Relaxed crystal structures

Rb2NbCl6 (I4/mmm), relaxed in r2SCAN+rVV10:
{"group": "I4/mmm", "cell": {"a": 6.974, "c": 10.153}, "sites": [["Rb", "4d", 0, 0.5, 0.25], ["Nb", "2a", 0, 0, 0], ["Cl", "4e", 0, 0, 0.2403], ["Cl", "8h", 0.2445, 0.2445, 0]]}

NbSiCl8 (Immm), relaxed in r2SCAN+rVV10:
{"group": "Immm", "cell": {"a": 7.407, "b": 20.224, "c": 6.878}, "sites": [["Nb", "4i", 0, 0, 0.2198], ["Cl", "4e", 0.2583, 0, 0], ["Cl", "4f", 0.2763, 0.5, 0], ["Cl", "8l", 0, 0.1134, 0.2448], ["Si", "4g", 0, 0.3124, 0], ["Cl", "8n", 0.2229, 0.2552, 0], ["Cl", "8l", 0, 0.3701, 0.2408]]}

NbSiCl8 (P-1), relaxed in r2SCAN+rVV10:
{"group": "P-1", "cell": {"a": 9.881, "b": 9.335, "c": 6.851, "alpha": 89.89, "beta": 90.7, "gamma": 61.65}, "sites": [["Nb", "2i", -0.0011, 0.0001, 0.2193], ["Cl", "2i", 0.2121, -0.1596, 0.0099], ["Cl", "2i", 0.1843, -0.1392, 0.4971], ["Cl", "2i", 0.0572, 0.2109, 0.2459], ["Cl", "2i", 0.0817, 0.1935, 0.7558], ["Si", "2i", 0.3564, 0.362, 0.2521], ["Cl", "2i", 0.4834, 0.1166, 0.2523], ["Cl", "2i", 0.4967, 0.4645, 0.2529], ["Cl", "2i", 0.222, 0.4367, 0.009], ["Cl", "2i", 0.2247, 0.4339, 0.4922]]}

NbSiCl8 (C2/m), relaxed in r2SCAN+rVV10:
{"group": "C2/m", "cell": {"a": 17.51, "b": 6.896, "c": 8.664, "beta": 95.01}, "sites": [["Nb", "4g", 0, 0.219, 0], ["Cl", "4i", 0.1084, 0, 0.0431], ["Cl", "4i", 0.5943, 0, 0.0316], ["Cl", "8j", -0.0123, 0.245, 0.2621], ["Si", "4i", 0.2351, 0, 0.6591], ["Cl", "4i", 0.3361, 0, 0.5635], ["Cl", "4i", 0.1472, 0, 0.4918], ["Cl", "8j", 0.2283, 0.2393, 0.7926]]}

NbSiCl8 (P-1), relaxed in r2SCAN+rVV10:
{"group": "P-1", "cell": {"a": 9.723, "b": 8.206, "c": 6.864, "alpha": 102.03, "beta": 81.29, "gamma": 97.47}, "sites": [["Nb", "2i", -0.0002, -0.0007, 0.2194], ["Cl", "2i", 0.1974, 0.0616, -0.0236], ["Cl", "2i", 0.1709, 0.0538, 0.4722], ["Cl", "2i", -0.0464, 0.2751, 0.3222], ["Cl", "2i", -0.0285, 0.2818, 0.8322], ["Si", "2i", 0.4461, 0.6711, 0.3078], ["Cl", "2i", 0.6361, 0.5845, 0.2351], ["Cl", "2i", 0.2941, 0.4781, 0.2947], ["Cl", "2i", 0.4241, 0.8153, 0.1104], ["Cl", "2i", 0.4338, 0.8094, 0.589]]}

RbNbCl3 (P-6m2), relaxed in r2SCAN+rVV10:
{"group": "P-6m2", "cell": {"a": 7.4, "c": 5.393}, "sites": [["Nb", "2g", 0, 0, 0.2142], ["Cl", "3j", 0.1784, -0.1784, 0], ["Cl", "3k", -0.1658, 0.1658, 0.5], ["Rb", "1e", "2/3", "1/3", 0], ["Rb", "1d", "1/3", "2/3", 0.5]]}
